Relaxed point defects in La8Si5ON14 (P-1)

Each is one defect in a periodic cell, named by the atoms that it adds and removes. Nearby atoms may have rearranged, and its site needn't be the most stable one. Unless it was free, the lattice is the bulk crystal's, which may come from another functional.

La in place of one O atom (La33N56O3Si20, charge -2, atomic moments summing to 0.6 μB), loosely relaxed in r2SCAN:
112
Lattice="-11.497 0.0023 -0.0002 -5.5757 11.394 0.0148 -0.0016 -5.0963 -12.4745" pbc="T T T"
N -5.693 -5.053 -12.423
N -8.631 -1.277 -12.103
Si -12.772 2.656 -12.126
N -5.738 -1.644 -12.045
Si -6.959 2.564 -12.002
N -11.467 -1.431 -11.894
N -2.932 -1.241 -11.877
La -9.657 4.312 -11.943
La -15.374 4.407 -11.942
La -10.234 0.965 -11.524
N -12.899 4.238 -11.443
N -7.183 4.181 -11.377
La -4.199 1.109 -11.312
Si -6.52 5.731 -11.125
Si -12.291 5.79 -11.118
N -12.806 1.448 -10.907
N -6.78 1.362 -10.773
N -13.551 6.925 -10.838
N -7.757 6.873 -10.818
La -4.307 -3.456 -10.555
La -10.071 -3.223 -10.435
La -7.029 -1.066 -10.241
La -12.949 -0.798 -9.911
N -5.346 5.678 -9.821
N -11.193 5.756 -9.761
N -9.674 3.372 -9.692
N -3.883 3.197 -9.571
O -4.304 -0.131 -9.184
La -8.843 0.933 -9.132
La -12.971 3.047 -9.039
La -7.333 3.527 -8.889
Si -4.423 4.646 -8.784
Si -10.272 4.686 -8.78
N -5.666 -2.492 -8.594
N -11.453 -2.479 -8.547
La -12.871 7.058 -8.363
N -2.909 -2.357 -8.281
N -8.692 -2.247 -8.302
La -7.038 7.062 -8.342
Si -4.366 -1.463 -8.15
Si -10.205 -1.335 -8.038
N -14.702 5.463 -7.787
N -9.007 5.478 -7.809
N -13.114 1.001 -7.376
N -7.03 1.168 -7.418
La -4.623 1.554 -7.377
N -11.137 4.1 -7.339
N -5.366 4.154 -7.342
La -10.574 1.412 -6.984
La -7.224 -1.239 -6.549
N -4.618 -0.91 -6.537
Si -9.619 4.52 -6.464
La -1.527 -1.368 -6.392
Si -3.878 4.557 -6.432
N -10.514 -1.194 -6.301
N -8.523 3.221 -6.129
N -2.863 3.191 -6.111
La -9.926 7.645 -6.067
La -15.681 7.724 -6.09
N -12.479 7.237 -5.978
Si -13.356 1.817 -5.899
Si -7.438 1.887 -5.94
N -6.727 7.244 -5.932
La -12.481 4.811 -5.213
N -11.789 2.222 -5.062
N -5.915 2.27 -5.059
La -6.684 4.82 -5.136
N -9.954 5.337 -4.993
N -4.172 5.355 -4.951
N -8.065 0.877 -4.638
N -2.438 0.922 -4.506
Si -12.704 7.755 -4.356
Si -6.971 7.76 -4.308
N -8.416 8.674 -4.208
La -9.978 -0.785 -4.058
La -4.279 -0.75 -4.11
N -14.137 8.656 -4.125
N -11.352 8.687 -3.867
Si -6.807 1.685 -3.652
N -5.648 8.68 -3.736
Si -12.601 1.661 -3.602
La -3.932 3.131 -3.5
La -9.722 3.178 -3.516
O -12.772 6.37 -3.374
O -7.099 6.382 -3.326
N -13.036 3.13 -2.783
N -7.37 3.114 -2.831
N -11.737 0.513 -2.657
N -5.948 0.603 -2.62
La -9.849 7.087 -2.54
La -4.148 7.069 -2.528
La -12.709 9.614 -1.969
La -6.983 9.611 -1.869
N -10.225 4.821 -1.713
N -4.348 4.781 -1.666
N -9.243 -0.591 -1.597
N -9.188 10.643 -1.648
Si -10.56 0.477 -1.359
Si -4.746 0.488 -1.33
La -12.872 5.166 -1.266
N -9.986 2.044 -1.166
La -7.05 5.117 -1.216
N -3.972 1.987 -1.12
N -14.144 7.559 -0.668
La -7.539 1.75 -0.606
N -11.344 7.692 -0.626
La -1.592 1.911 -0.463
Si -10.103 3.602 -0.495
Si -4.277 3.56 -0.454
N -8.359 7.407 -0.541
N -5.535 7.711 -0.522
N -5.601 11.309 -0.027

La in place of one N atom (La33N55O4Si20, charge +2), loosely relaxed in r2SCAN:
112
Lattice="-11.497 0.0023 -0.0002 -5.5757 11.394 0.0148 -0.0016 -5.0963 -12.4745" pbc="T T T"
N -8.699 -1.128 -11.967
Si -12.775 2.739 -12.026
Si -6.975 2.699 -12.016
La -15.458 4.394 -11.984
N -11.528 -1.382 -11.906
N -5.766 -1.417 -11.904
N -2.949 -1.146 -11.87
La -9.604 4.521 -11.842
N -13.067 4.318 -11.378
La -10.033 1.157 -11.255
N -7.182 4.245 -11.312
La -4.22 1.138 -11.228
Si -12.327 5.825 -11.113
Si -6.557 5.804 -11.126
N -7.817 6.932 -10.857
N -7.913 -4.345 -10.824
N -12.699 1.53 -10.803
N -6.929 1.464 -10.814
La -10.097 -3.32 -10.515
La -4.388 -3.333 -10.544
La -12.942 -0.75 -9.955
La -7.227 -0.787 -9.952
N -11.145 5.686 -9.806
N -5.353 5.776 -9.848
N -4.02 3.187 -9.661
N -9.777 3.143 -9.564
O -10.037 -0.097 -9.15
O -4.322 -0.07 -9.134
La -7.387 3.125 -8.989
La -13.145 3.189 -8.998
Si -4.501 4.653 -8.859
Si -10.263 4.617 -8.762
N -11.469 -2.402 -8.588
N -5.73 -2.399 -8.617
La -7.108 7.063 -8.416
N -2.963 -2.364 -8.27
La -12.797 7.036 -8.333
N -8.696 -2.377 -8.245
Si -10.128 -1.438 -8.121
Si -4.399 -1.43 -8.146
N -14.701 5.427 -7.919
N -8.931 5.373 -7.885
N -12.942 0.946 -7.534
N -7.214 1.012 -7.489
N -5.347 4.102 -7.402
La -10.402 1.531 -7.342
La -4.634 1.512 -7.303
N -11.139 4.136 -7.302
Si -3.764 4.487 -6.553
N -10.369 -0.882 -6.51
N -4.643 -0.912 -6.52
La -7.195 -1.335 -6.416
La -1.415 -1.341 -6.449
Si -9.581 4.553 -6.413
N -14.247 3.124 -6.34
Si -13.251 1.742 -6.056
N -8.559 3.139 -6.084
La -15.624 7.588 -6.129
La -9.833 7.713 -6.129
Si -7.464 1.778 -5.988
N -6.684 7.231 -6.003
N -12.277 7.171 -5.937
La -6.51 4.768 -5.409
N -11.763 2.095 -5.164
N -5.916 2.178 -5.145
La -12.4 4.663 -5.14
N -4.079 5.283 -5.072
N -2.428 0.835 -4.697
N -8.024 0.782 -4.638
Si -6.966 7.721 -4.372
Si -12.655 7.725 -4.348
N -14.175 8.535 -4.291
N -8.429 8.613 -4.213
La -9.997 -0.938 -4.135
La -4.275 -0.706 -4.127
N -5.656 8.703 -3.855
N -11.46 8.852 -3.832
Si -12.692 1.603 -3.706
Si -6.778 1.664 -3.686
La -9.842 2.294 -3.645
La -8.94 4.855 -3.493
La -3.987 3.16 -3.44
O -6.988 6.337 -3.388
O -12.657 6.38 -3.331
N -13.167 3.055 -2.895
N -7.375 3.096 -2.904
N -11.69 0.578 -2.723
N -5.901 0.643 -2.643
La -4.108 7.084 -2.52
La -10.001 7.506 -2.273
La -6.982 9.659 -1.941
La -12.731 9.786 -1.896
N -9.314 -0.58 -1.667
N -4.401 4.828 -1.667
N -10.278 4.979 -1.636
N -9.159 10.716 -1.624
Si -10.581 0.517 -1.337
Si -4.767 0.53 -1.32
La -12.835 5.241 -1.18
N -9.964 2.087 -1.071
N -4.097 2.062 -1.021
La -6.907 5.3 -0.988
N -14.112 7.523 -0.612
N -5.572 7.739 -0.558
La -7.452 1.96 -0.527
La -1.658 1.957 -0.489
N -8.373 7.575 -0.54
N -11.314 7.93 -0.456
Si -10.127 3.703 -0.446
Si -4.328 3.661 -0.393
N -5.773 0.023 0
N -5.649 11.355 -0.046

La in place of one N atom (La33N55O4Si20, charge +4), loosely relaxed in r2SCAN:
112
Lattice="-11.497 0.0023 -0.0002 -5.5757 11.394 0.0148 -0.0016 -5.0963 -12.4745" pbc="T T T"
N -11.517 -1.244 -12.017
N -8.696 -1.074 -11.999
Si -12.811 2.713 -12.014
Si -7.014 2.684 -12.037
La -15.484 4.366 -11.999
N -5.759 -1.408 -11.884
La -9.642 4.487 -11.859
N -2.942 -1.177 -11.829
N -13.078 4.311 -11.409
N -7.22 4.235 -11.346
La -10.034 1.149 -11.22
La -4.212 1.14 -11.201
Si -12.341 5.813 -11.128
Si -6.58 5.786 -11.126
N -7.914 -4.34 -10.837
N -12.767 1.526 -10.772
N -6.97 1.458 -10.819
N -7.817 6.934 -10.846
La -10.082 -3.353 -10.53
La -4.378 -3.343 -10.518
La -12.927 -0.738 -9.955
La -7.236 -0.802 -9.934
N -11.157 5.675 -9.827
N -5.376 5.752 -9.847
N -4.042 3.164 -9.695
N -9.747 3.163 -9.553
O -10.03 -0.1 -9.154
O -4.343 -0.049 -9.101
La -7.365 3.114 -9.039
La -13.14 3.176 -8.997
Si -4.483 4.635 -8.897
Si -10.282 4.627 -8.772
N -11.461 -2.406 -8.602
N -5.729 -2.397 -8.58
La -12.79 7.044 -8.364
La -7.111 7.081 -8.408
N -8.688 -2.382 -8.269
N -2.962 -2.351 -8.267
Si -10.119 -1.445 -8.136
Si -4.396 -1.417 -8.131
N -14.651 5.39 -7.992
N -9.007 5.455 -7.842
N -12.836 0.921 -7.505
N -7.286 1.063 -7.441
N -5.292 4.084 -7.421
La -10.359 1.52 -7.33
La -4.645 1.502 -7.264
N -11.164 4.103 -7.315
Si -3.689 4.463 -6.62
La -1.379 -1.343 -6.462
N -10.324 -0.9 -6.516
N -4.643 -0.921 -6.495
Si -9.647 4.55 -6.459
La -7.223 -1.3 -6.41
N -14.208 3.084 -6.394
La -15.545 7.611 -6.152
La -9.912 7.734 -6.164
Si -13.19 1.738 -6.051
N -8.57 3.25 -5.986
N -6.641 7.168 -5.997
Si -7.513 1.837 -5.941
N -12.372 7.171 -5.932
La -6.347 4.755 -5.471
N -11.726 2.187 -5.114
N -5.946 2.204 -5.125
La -12.539 4.737 -5.136
N -3.941 5.262 -5.13
N -2.363 0.799 -4.707
N -8.106 0.874 -4.577
Si -6.927 7.701 -4.384
Si -12.7 7.751 -4.335
N -14.221 8.544 -4.262
N -8.512 8.34 -4.172
La -10.021 -0.888 -4.129
La -4.268 -0.736 -4.111
N -5.732 8.81 -3.894
N -11.495 8.878 -3.85
Si -12.682 1.62 -3.695
Si -6.811 1.701 -3.667
La -8.659 5.077 -3.59
La -9.89 2.412 -3.494
La -3.993 3.128 -3.382
O -6.709 6.321 -3.379
O -12.645 6.411 -3.307
N -13.182 3.07 -2.889
N -7.429 3.146 -2.888
N -11.669 0.63 -2.699
N -5.894 0.684 -2.657
La -4.161 7.091 -2.508
La -10.125 7.456 -2.279
N -10.122 4.74 -1.943
La -7.01 9.636 -1.926
La -12.777 9.801 -1.877
N -9.331 -0.598 -1.665
N -4.342 4.811 -1.647
N -9.177 10.708 -1.636
Si -10.587 0.495 -1.312
Si -4.776 0.527 -1.321
La -12.924 5.224 -1.16
N -9.936 2.044 -0.993
N -4.096 2.05 -0.992
La -6.899 5.276 -0.923
N -14.139 7.508 -0.614
N -8.402 7.529 -0.58
N -5.598 7.72 -0.559
La -7.422 1.957 -0.491
La -1.657 1.955 -0.475
Si -10.095 3.708 -0.503
Si -4.312 3.653 -0.363
N -11.334 7.833 -0.417
N -5.794 -0.002 -0.025
N -5.674 11.336 -0.045

La in place of one N atom (La33N55O4Si20, charge +6), loosely relaxed in r2SCAN:
112
Lattice="-11.497 0.0023 -0.0002 -5.5757 11.394 0.0148 -0.0016 -5.0963 -12.4745" pbc="T T T"
N -5.537 -4.976 -12.312
N -11.397 -4.944 -12.334
Si -7.084 2.671 -12.027
N -12.679 4.216 -12.008
N -11.524 -1.532 -11.944
N -5.753 -1.408 -11.903
N -8.69 -1.24 -11.866
Si -13.036 2.586 -11.916
La -15.372 4.493 -11.93
N -2.97 -1.129 -11.835
N -6.899 4.216 -11.296
La -9.185 4.953 -11.33
La -4.421 1.084 -11.242
Si -12.234 5.687 -11.205
La -9.837 1.112 -11.149
Si -6.389 5.806 -11.038
N -13.609 6.663 -10.935
N -7.104 1.446 -10.817
N -12.342 1.551 -10.84
N -7.782 6.814 -10.798
La -10.081 -3.368 -10.545
La -4.351 -3.137 -10.529
La -12.857 -0.785 -10.018
La -7.224 -0.816 -9.913
N -11.29 5.463 -9.753
N -3.89 3.218 -9.674
N -5.284 5.794 -9.715
N -9.642 3.149 -9.501
O -10.055 -0.138 -9.157
O -4.533 -0.067 -9.107
La -7.321 3.041 -8.865
La -13.136 3.146 -8.793
Si -4.444 4.625 -8.78
Si -10.323 4.523 -8.683
N -5.737 -2.494 -8.583
N -11.522 -2.422 -8.609
N -2.977 -2.306 -8.377
La -12.865 6.98 -8.398
La -7.081 7.02 -8.353
N -8.718 -2.436 -8.335
Si -10.151 -1.503 -8.166
Si -4.451 -1.434 -8.132
N -14.652 5.364 -7.792
N -9.059 5.412 -7.783
N -12.951 0.975 -7.465
N -7.256 0.915 -7.383
N -5.336 4.026 -7.36
La -10.36 1.463 -7.311
La -4.636 1.471 -7.193
N -11.148 3.98 -7.242
N -10.327 -0.957 -6.553
La -7.343 -1.418 -6.46
La -1.523 -1.372 -6.546
N -4.634 -0.988 -6.483
Si -3.833 4.454 -6.457
Si -9.599 4.407 -6.426
La -9.925 7.608 -6.299
N -14.247 3.114 -6.23
N -8.546 3.065 -6.145
La -15.673 7.589 -6.061
Si -13.206 1.747 -5.952
N -6.664 7.146 -6.003
Si -7.495 1.701 -5.884
N -12.304 7.29 -5.867
La -6.663 4.738 -5.187
N -11.668 2.088 -5.065
N -5.942 2.155 -5.1
La -12.493 4.766 -5.139
N -4.145 5.279 -4.993
N -9.871 5.216 -4.95
N -2.397 0.872 -4.586
N -8.063 0.802 -4.419
Si -6.978 7.737 -4.424
N -8.45 8.621 -4.359
La -10.343 -0.664 -4.251
N -14.079 8.78 -4.262
La -4.192 -0.745 -4.17
Si -12.67 7.756 -4.227
N -5.656 8.694 -3.906
Si -12.627 1.69 -3.626
Si -6.745 1.73 -3.6
La -9.666 2.986 -3.469
La -3.964 3.162 -3.455
O -7.153 6.394 -3.383
N -11.385 8.586 -3.365
O -12.895 6.35 -3.327
La -9.665 6.6 -3.091
N -13.09 3.181 -2.876
N -7.268 3.172 -2.818
N -5.849 0.657 -2.594
N -11.848 0.623 -2.545
La -4.147 7.091 -2.524
La -13.171 10.213 -2.481
La -6.919 9.589 -1.922
N -4.425 4.834 -1.689
N -15.281 10.535 -1.726
N -10.15 4.844 -1.64
N -9.139 10.708 -1.547
Si -10.602 0.534 -1.333
Si -4.704 0.582 -1.281
La -12.875 5.071 -1.232
La -7.002 5.168 -1.198
La -10.599 8.895 -1.185
N -9.781 2.022 -1.136
N -4.028 2.104 -1.047
N -5.778 7.581 -0.667
La -1.648 1.89 -0.478
N -14.235 7.276 -0.501
La -7.363 1.964 -0.411
Si -10.076 3.616 -0.415
Si -4.321 3.686 -0.423
N -8.659 7.83 -0.408

La in place of one N atom (La33N55O4Si20, charge -2), loosely relaxed in r2SCAN:
112
Lattice="-11.497 0.0023 -0.0002 -5.5757 11.394 0.0148 -0.0016 -5.0963 -12.4745" pbc="T T T"
N -11.311 6.279 -12.42
N -11.531 -1.389 -11.98
Si -6.928 2.629 -11.969
Si -12.797 2.666 -12.004
N -5.787 -1.466 -11.949
N -8.706 -1.16 -11.874
N -2.979 -1.237 -11.9
La -15.466 4.352 -11.936
La -9.516 4.559 -11.725
N -13.077 4.26 -11.381
La -4.261 1.041 -11.335
N -7.112 4.214 -11.308
La -10.045 1.163 -11.244
Si -12.322 5.757 -11.117
Si -6.536 5.785 -11.105
N -7.855 6.85 -10.872
N -13.504 6.963 -10.822
N -12.751 1.507 -10.733
N -6.807 1.479 -10.702
La -10.07 -3.349 -10.526
La -4.367 -3.332 -10.54
La -12.945 -0.791 -10.002
La -7.204 -0.773 -9.968
N -11.156 5.635 -9.805
N -5.375 5.779 -9.797
N -9.748 3.123 -9.598
N -4.03 3.204 -9.607
O -4.309 -0.083 -9.199
O -10.102 -0.079 -9.117
La -13.171 3.158 -8.977
La -7.38 3.104 -8.901
Si -10.277 4.569 -8.757
Si -4.53 4.655 -8.796
N -11.489 -2.417 -8.66
N -5.728 -2.382 -8.624
N -2.934 -2.36 -8.462
La -12.826 7.042 -8.367
La -7.121 7.035 -8.362
N -8.713 -2.373 -8.347
Si -4.355 -1.447 -8.202
Si -10.154 -1.466 -8.144
N -8.965 5.345 -7.902
N -14.746 5.445 -7.856
N -7.113 0.91 -7.483
N -12.977 0.967 -7.466
La -4.603 1.509 -7.374
N -11.17 4.037 -7.364
La -10.41 1.511 -7.297
N -5.39 4.106 -7.34
N -4.475 -0.897 -6.585
La -1.52 -1.372 -6.478
N -10.389 -0.97 -6.509
Si -3.836 4.503 -6.489
La -7.083 -1.413 -6.439
Si -9.549 4.507 -6.384
N -8.495 3.035 -6.32
N -14.286 3.133 -6.291
La -15.565 7.614 -6.05
Si -7.431 1.705 -6.002
Si -13.241 1.774 -5.984
N -12.632 7.302 -6.028
N -6.669 7.34 -6.014
La -9.817 7.614 -5.984
La -12.399 4.73 -5.286
La -6.693 4.708 -5.196
N -11.693 2.113 -5.135
N -5.878 2.085 -5.131
N -4.104 5.295 -4.998
N -8.057 0.811 -4.617
N -2.391 0.939 -4.577
Si -12.696 7.781 -4.382
Si -6.944 7.793 -4.373
La -4.271 -0.607 -4.206
N -8.305 8.84 -4.224
La -10.001 -0.803 -4.141
N -14.2 8.567 -4.08
N -11.501 8.982 -4.063
La -9.81 5.8 -3.852
N -5.604 8.686 -3.777
Si -6.764 1.612 -3.668
Si -12.573 1.679 -3.661
La -9.665 2.793 -3.533
La -3.932 3.177 -3.488
O -12.548 6.412 -3.412
O -7.093 6.377 -3.446
N -7.261 3.05 -2.858
N -13.064 3.119 -2.831
N -5.953 0.523 -2.618
N -11.682 0.598 -2.645
La -4.153 7.052 -2.496
La -9.833 8.014 -2.17
La -12.808 9.686 -1.965
La -6.872 9.707 -1.941
N -10.057 4.77 -1.716
N -4.393 4.777 -1.705
N -9.196 10.592 -1.622
N -14.918 10.718 -1.629
Si -4.78 0.438 -1.33
Si -10.523 0.512 -1.318
La -12.66 5.222 -1.319
La -7.28 5.211 -1.278
N -4.108 1.988 -1.08
N -9.835 2.019 -0.986
N -14.12 7.461 -0.603
N -5.569 7.735 -0.559
La -7.352 1.922 -0.494
La -1.667 1.946 -0.495
Si -4.362 3.604 -0.454
Si -10.068 3.642 -0.424
N -8.369 7.478 -0.387
N -11.328 7.799 -0.401
N -5.598 11.384 0.01

La in place of one N atom (La33N55O4Si20, charge -4), loosely relaxed in r2SCAN:
112
Lattice="-11.497 0.0023 -0.0002 -5.5757 11.394 0.0148 -0.0016 -5.0963 -12.4745" pbc="T T T"
N -5.697 -5.06 -12.427
N -11.519 -1.392 -11.966
Si -12.778 2.614 -11.982
Si -6.932 2.635 -11.963
N -5.794 -1.466 -11.935
N -8.7 -1.175 -11.868
N -2.983 -1.201 -11.903
La -15.408 4.397 -11.949
La -9.614 4.48 -11.782
N -12.98 4.239 -11.419
La -4.22 1.08 -11.321
N -7.183 4.227 -11.325
La -10.015 1.13 -11.237
Si -12.296 5.765 -11.135
Si -6.556 5.783 -11.117
N -7.823 6.903 -10.856
N -13.536 6.911 -10.85
N -12.848 1.492 -10.682
N -6.819 1.496 -10.68
La -4.361 -3.348 -10.561
La -10.071 -3.352 -10.523
La -12.955 -0.803 -10.003
La -7.183 -0.781 -9.979
N -11.121 5.669 -9.827
N -5.389 5.758 -9.81
N -9.773 3.111 -9.564
N -4.027 3.21 -9.627
O -4.326 -0.097 -9.196
O -10.14 -0.076 -9.1
La -13.172 3.155 -8.956
La -7.413 3.125 -8.908
Si -10.289 4.579 -8.751
Si -4.541 4.646 -8.806
N -11.486 -2.429 -8.64
N -5.727 -2.397 -8.625
N -8.71 -2.364 -8.381
N -2.936 -2.362 -8.422
La -12.83 7.024 -8.377
La -7.122 7.026 -8.359
Si -4.362 -1.455 -8.192
Si -10.153 -1.467 -8.139
N -8.978 5.332 -7.877
N -14.769 5.448 -7.865
N -13.002 0.949 -7.454
N -7.126 0.921 -7.481
La -4.62 1.505 -7.367
N -11.25 4.081 -7.402
N -5.401 4.095 -7.35
La -10.428 1.531 -7.285
N -4.498 -0.883 -6.584
La -1.506 -1.378 -6.462
N -10.359 -0.97 -6.503
Si -3.845 4.501 -6.496
La -7.083 -1.424 -6.434
N -8.508 3.033 -6.283
N -2.806 3.123 -6.309
Si -9.531 4.536 -6.319
N -12.695 7.295 -6.056
Si -7.436 1.702 -5.992
Si -13.263 1.766 -5.98
N -6.666 7.32 -6.013
La -15.574 7.616 -6.037
La -9.836 7.619 -5.991
La -12.394 4.72 -5.307
La -6.683 4.691 -5.174
N -11.708 2.096 -5.145
N -5.87 2.079 -5.133
N -4.108 5.299 -5.009
N -8.036 0.791 -4.61
N -2.409 0.942 -4.571
Si -12.718 7.771 -4.407
Si -6.933 7.787 -4.377
N -8.298 8.835 -4.265
La -4.283 -0.615 -4.185
N -11.503 8.974 -4.169
La -9.99 -0.803 -4.121
N -14.209 8.561 -4.07
La -9.801 5.862 -3.82
N -5.582 8.674 -3.806
Si -6.753 1.608 -3.667
Si -12.578 1.671 -3.663
La -9.654 2.805 -3.557
La -3.926 3.185 -3.49
O -12.591 6.388 -3.457
O -7.086 6.383 -3.438
N -7.254 3.048 -2.867
N -13.068 3.112 -2.836
N -11.667 0.606 -2.656
N -5.912 0.55 -2.617
La -4.144 7.06 -2.473
La -9.857 8.119 -2.173
La -12.764 9.649 -1.957
La -6.896 9.691 -1.907
N -10.046 4.737 -1.721
N -4.447 4.8 -1.707
N -9.313 -0.654 -1.634
N -3.434 -0.619 -1.611
Si -10.525 0.508 -1.324
Si -4.734 0.47 -1.333
La -7.289 5.214 -1.276
La -12.595 5.253 -1.319
N -4.114 2.044 -1.082
N -9.839 2.011 -0.979
N -14.095 7.465 -0.605
La -7.361 1.898 -0.525
La -1.689 1.927 -0.522
N -5.536 7.755 -0.508
Si -10.062 3.627 -0.42
Si -4.372 3.64 -0.444
N -8.343 7.432 -0.414
N -11.3 7.597 -0.342
N -5.603 11.369 0

La in place of one N atom (La33N55O4Si20, charge +3, atomic moments summing to 0.5 μB), loosely relaxed in r2SCAN:
112
Lattice="-11.497 0.0023 -0.0002 -5.5757 11.394 0.0148 -0.0016 -5.0963 -12.4745" pbc="T T T"
N -11.521 -1.284 -11.964
N -8.697 -1.111 -11.968
Si -12.8 2.717 -12.022
Si -7 2.689 -12.026
La -15.47 4.377 -11.99
N -5.766 -1.418 -11.895
N -2.949 -1.161 -11.854
La -9.631 4.494 -11.863
N -13.066 4.31 -11.401
N -7.217 4.235 -11.32
La -4.216 1.137 -11.217
La -10.038 1.152 -11.221
Si -12.332 5.815 -11.12
Si -6.573 5.789 -11.127
N -7.81 6.942 -10.857
N -7.916 -4.352 -10.823
N -12.743 1.53 -10.781
N -6.95 1.456 -10.819
La -10.086 -3.335 -10.523
La -4.384 -3.341 -10.534
La -12.938 -0.74 -9.959
La -7.23 -0.798 -9.937
N -5.364 5.759 -9.852
N -11.149 5.676 -9.818
N -4.024 3.173 -9.681
N -9.784 3.132 -9.565
O -10.022 -0.089 -9.143
O -4.345 -0.053 -9.114
La -7.385 3.12 -9.016
La -13.137 3.179 -9
Si -4.486 4.641 -8.882
Si -10.266 4.612 -8.78
N -11.462 -2.395 -8.608
N -5.725 -2.402 -8.599
La -7.103 7.082 -8.423
N -8.69 -2.379 -8.254
N -2.963 -2.349 -8.266
La -12.79 7.04 -8.346
Si -10.12 -1.437 -8.13
Si -4.4 -1.419 -8.138
N -14.671 5.405 -7.957
N -8.919 5.374 -7.919
N -12.884 0.937 -7.522
N -7.255 1.052 -7.45
N -5.311 4.083 -7.419
La -10.374 1.534 -7.323
La -4.646 1.51 -7.274
N -11.129 4.151 -7.299
Si -3.721 4.477 -6.584
La -1.39 -1.34 -6.458
N -10.347 -0.893 -6.514
N -4.653 -0.914 -6.505
Si -9.575 4.583 -6.459
La -7.214 -1.31 -6.404
N -14.222 3.108 -6.357
La -9.868 7.73 -6.152
Si -13.22 1.737 -6.055
La -15.577 7.607 -6.137
N -8.577 3.204 -6.002
N -6.649 7.221 -6.012
Si -7.497 1.819 -5.946
N -12.32 7.17 -5.93
La -6.421 4.779 -5.49
N -11.741 2.127 -5.139
N -5.942 2.208 -5.117
La -12.447 4.703 -5.142
N -4.011 5.278 -5.102
N -2.4 0.813 -4.704
N -8.079 0.837 -4.598
Si -6.941 7.717 -4.385
Si -12.677 7.739 -4.339
N -14.195 8.546 -4.273
N -8.482 8.46 -4.195
La -10.008 -0.894 -4.131
La -4.273 -0.728 -4.112
N -5.695 8.769 -3.875
N -11.476 8.864 -3.837
Si -12.691 1.604 -3.702
Si -6.809 1.682 -3.663
La -8.751 4.972 -3.588
La -9.912 2.409 -3.52
La -3.99 3.154 -3.419
O -6.826 6.328 -3.397
O -12.651 6.396 -3.318
N -13.164 3.064 -2.898
N -7.429 3.105 -2.867
N -11.683 0.601 -2.708
N -5.903 0.658 -2.647
La -4.146 7.089 -2.514
La -10.072 7.454 -2.275
La -6.997 9.642 -1.929
La -12.756 9.791 -1.885
N -10.167 4.83 -1.819
N -9.319 -0.586 -1.661
N -4.384 4.818 -1.66
N -9.172 10.71 -1.63
Si -10.59 0.495 -1.318
Si -4.773 0.529 -1.321
La -12.877 5.224 -1.178
N -9.97 2.055 -1.004
N -4.093 2.056 -1.011
La -6.925 5.279 -0.938
N -14.133 7.508 -0.613
N -8.391 7.547 -0.562
N -5.59 7.734 -0.557
La -7.446 1.947 -0.505
La -1.653 1.958 -0.484
Si -10.106 3.707 -0.47
Si -4.323 3.655 -0.382
N -11.33 7.854 -0.438
N -5.676 11.32 -0.054
N -5.781 0.015 -0.007

La in place of one N atom (La33N55O4Si20, charge +1, atomic moments summing to 0.5 μB), loosely relaxed in r2SCAN:
112
Lattice="-11.497 0.0023 -0.0002 -5.5757 11.394 0.0148 -0.0016 -5.0963 -12.4745" pbc="T T T"
N -8.707 -1.108 -11.982
Si -12.791 2.749 -12.022
Si -6.991 2.69 -12.011
La -15.472 4.386 -11.988
N -11.532 -1.424 -11.886
N -5.77 -1.398 -11.908
N -2.955 -1.16 -11.865
La -9.612 4.515 -11.857
N -13.089 4.324 -11.355
La -10.043 1.158 -11.261
N -7.185 4.242 -11.316
La -4.228 1.137 -11.218
Si -12.331 5.827 -11.116
Si -6.561 5.801 -11.124
N -7.819 6.931 -10.862
N -7.899 -4.326 -10.824
N -12.714 1.529 -10.809
N -6.929 1.462 -10.804
La -10.096 -3.322 -10.52
La -4.385 -3.331 -10.532
La -12.942 -0.755 -9.96
La -7.228 -0.788 -9.937
N -11.141 5.681 -9.814
N -5.362 5.767 -9.842
N -4.025 3.177 -9.657
N -9.804 3.122 -9.57
O -10.017 -0.097 -9.153
O -4.332 -0.081 -9.128
La -7.399 3.119 -8.972
La -13.144 3.192 -8.996
Si -4.506 4.644 -8.856
Si -10.257 4.61 -8.77
N -11.462 -2.402 -8.601
N -5.727 -2.405 -8.594
La -7.12 7.059 -8.402
N -2.94 -2.353 -8.332
La -12.791 7.033 -8.335
N -8.695 -2.381 -8.231
Si -10.125 -1.436 -8.124
Si -4.382 -1.45 -8.138
N -8.884 5.329 -7.945
N -14.7 5.42 -7.932
N -12.943 0.959 -7.524
N -7.15 0.954 -7.5
N -5.338 4.089 -7.397
La -10.402 1.539 -7.346
La -4.605 1.495 -7.299
N -11.11 4.176 -7.284
Si -3.753 4.493 -6.552
La -1.436 -1.353 -6.467
N -10.391 -0.875 -6.521
N -4.571 -0.939 -6.504
La -7.168 -1.356 -6.403
Si -9.503 4.548 -6.427
N -14.229 3.137 -6.327
N -8.525 3.081 -6.208
La -15.617 7.599 -6.135
Si -7.44 1.743 -6.016
Si -13.236 1.756 -6.043
N -6.683 7.267 -6.008
La -9.863 7.68 -6.018
N -12.357 7.154 -5.931
La -6.513 4.748 -5.404
N -11.742 2.108 -5.153
N -5.9 2.157 -5.156
La -12.357 4.701 -5.105
N -4.075 5.291 -5.077
N -8.021 0.779 -4.653
N -2.414 0.844 -4.685
Si -6.936 7.717 -4.363
Si -12.709 7.733 -4.346
N -14.203 8.585 -4.304
La -10.02 -0.884 -4.145
La -4.258 -0.722 -4.113
N -8.432 8.542 -4.126
N -5.661 8.745 -3.857
N -11.481 8.858 -3.888
Si -12.672 1.618 -3.699
Si -6.774 1.654 -3.702
La -9.803 2.381 -3.63
La -3.976 3.167 -3.451
La -8.92 4.982 -3.489
O -6.823 6.32 -3.408
O -12.8 6.428 -3.289
N -13.168 3.064 -2.89
N -7.392 3.083 -2.938
N -11.687 0.594 -2.709
N -5.896 0.633 -2.656
La -4.108 7.091 -2.544
La -10.082 7.441 -2.288
La -6.997 9.637 -1.943
La -12.747 9.788 -1.905
N -9.312 -0.579 -1.659
N -4.379 4.831 -1.667
N -3.57 -0.655 -1.634
N -10.362 4.96 -1.635
Si -10.576 0.523 -1.337
Si -4.775 0.532 -1.323
La -12.876 5.229 -1.164
N -9.949 2.089 -1.074
N -4.115 2.066 -1.021
La -6.901 5.319 -0.994
N -14.134 7.536 -0.598
N -5.587 7.726 -0.556
La -1.669 1.94 -0.497
La -7.45 1.978 -0.524
N -8.39 7.551 -0.53
Si -10.144 3.702 -0.448
Si -4.332 3.664 -0.395
N -11.33 7.963 -0.441
N -5.788 0.009 -0.017
N -5.642 11.367 -0.035
